Relaxed structures: Fe(110) on TaN-ended TaN(0001) (ε-TaN structure)

The metal film is strained to fit the substrate, and the learned potential PET-MAD placed it. DFT then relaxed the substrate's upper half and the film's two nearest planes, with the rest of the film rigid.

The strained film alone (48 Fe atoms), relaxed in r2SCAN+rVV10:
48
Lattice="5.189 0 0 -2.5945 13.4814 0 0 0 25.7179" pbc="T T F"
Fe 1.255 0.254 14.876
Fe 3.849 0.254 14.876
Fe 0.39 2.501 14.876
Fe 2.985 2.501 14.876
Fe -0.475 4.747 14.876
Fe 2.12 4.747 14.876
Fe -1.34 6.994 14.876
Fe 1.255 6.994 14.876
Fe 0.39 9.241 14.876
Fe 2.985 9.241 14.876
Fe -0.475 11.488 14.876
Fe 2.12 11.488 14.876
Fe 2.135 1.37 16.873
Fe 4.729 1.37 16.873
Fe 1.27 3.617 16.873
Fe 3.864 3.617 16.873
Fe 0.405 5.864 16.873
Fe 2.999 5.864 16.873
Fe -0.46 8.111 16.873
Fe 2.135 8.111 16.873
Fe -1.325 10.357 16.873
Fe 1.27 10.357 16.873
Fe -2.19 12.604 16.873
Fe 0.405 12.604 16.873
Fe 1.26 0.248 18.902
Fe 3.854 0.248 18.902
Fe 0.395 2.495 18.902
Fe 2.989 2.495 18.902
Fe -0.47 4.742 18.902
Fe 2.124 4.742 18.902
Fe -1.335 6.989 18.902
Fe 1.26 6.989 18.902
Fe 0.395 9.236 18.902
Fe 2.989 9.236 18.902
Fe -0.47 11.483 18.902
Fe 2.124 11.483 18.902
Fe 2.125 1.372 20.921
Fe 4.719 1.372 20.921
Fe 1.26 3.618 20.921
Fe 3.854 3.618 20.921
Fe 0.395 5.865 20.921
Fe 2.989 5.865 20.921
Fe -0.47 8.112 20.921
Fe 2.125 8.112 20.921
Fe -1.335 10.359 20.921
Fe 1.26 10.359 20.921
Fe -2.2 12.606 20.921
Fe 0.395 12.606 20.921

The substrate's slab alone (27 N and 27 Ta atoms), relaxed in r2SCAN+rVV10:
54
Lattice="5.189 0 0 -2.5945 13.4814 0 0 0 25.7179" pbc="T T F"
Ta 2.595 1.499 5.5
Ta -0.002 2.997 5.5
Ta 0.001 5.993 5.5
Ta 2.592 7.49 5.5
Ta 2.595 10.487 5.5
Ta -0.002 11.984 5.5
Ta 0 0.001 6.877
N 2.028 0.001 6.921
N 4.175 1.757 6.923
N 1.579 2.737 6.92
N -0.566 4.495 6.921
Ta 2.594 4.495 6.877
N 1.58 6.251 6.923
N -1.015 7.231 6.92
Ta 0 8.988 6.877
N 2.028 8.988 6.921
N -1.014 10.745 6.923
N 1.58 11.725 6.92
Ta 2.595 1.498 8.369
Ta 0 2.996 8.369
Ta 0 5.992 8.369
Ta 2.594 7.49 8.369
Ta 2.594 10.486 8.369
Ta 0 11.983 8.369
Ta 0 0 9.753
N 2.03 0 9.808
N 4.173 1.758 9.808
N 1.579 2.737 9.809
N -0.565 4.494 9.809
Ta 2.595 4.494 9.751
N 1.58 6.252 9.809
N -1.015 7.23 9.809
Ta 0 8.988 9.751
N 2.03 8.987 9.809
N -1.015 10.745 9.809
N 1.579 11.723 9.808
Ta 2.593 1.497 11.388
Ta -0.001 2.994 11.392
Ta 0 5.992 11.39
Ta 2.594 7.49 11.39
Ta 2.594 10.487 11.39
Ta 0 11.984 11.39
N 1.933 0 12.572
N 4.226 1.676 12.571
N 1.632 2.82 12.574
N -0.661 4.493 12.571
Ta 2.595 4.494 12.566
N 1.627 6.168 12.57
N -0.967 7.313 12.571
Ta 0 8.988 12.566
N 1.932 8.987 12.57
N -0.966 10.661 12.571
N 1.628 11.806 12.572
Ta -2.594 13.48 12.566
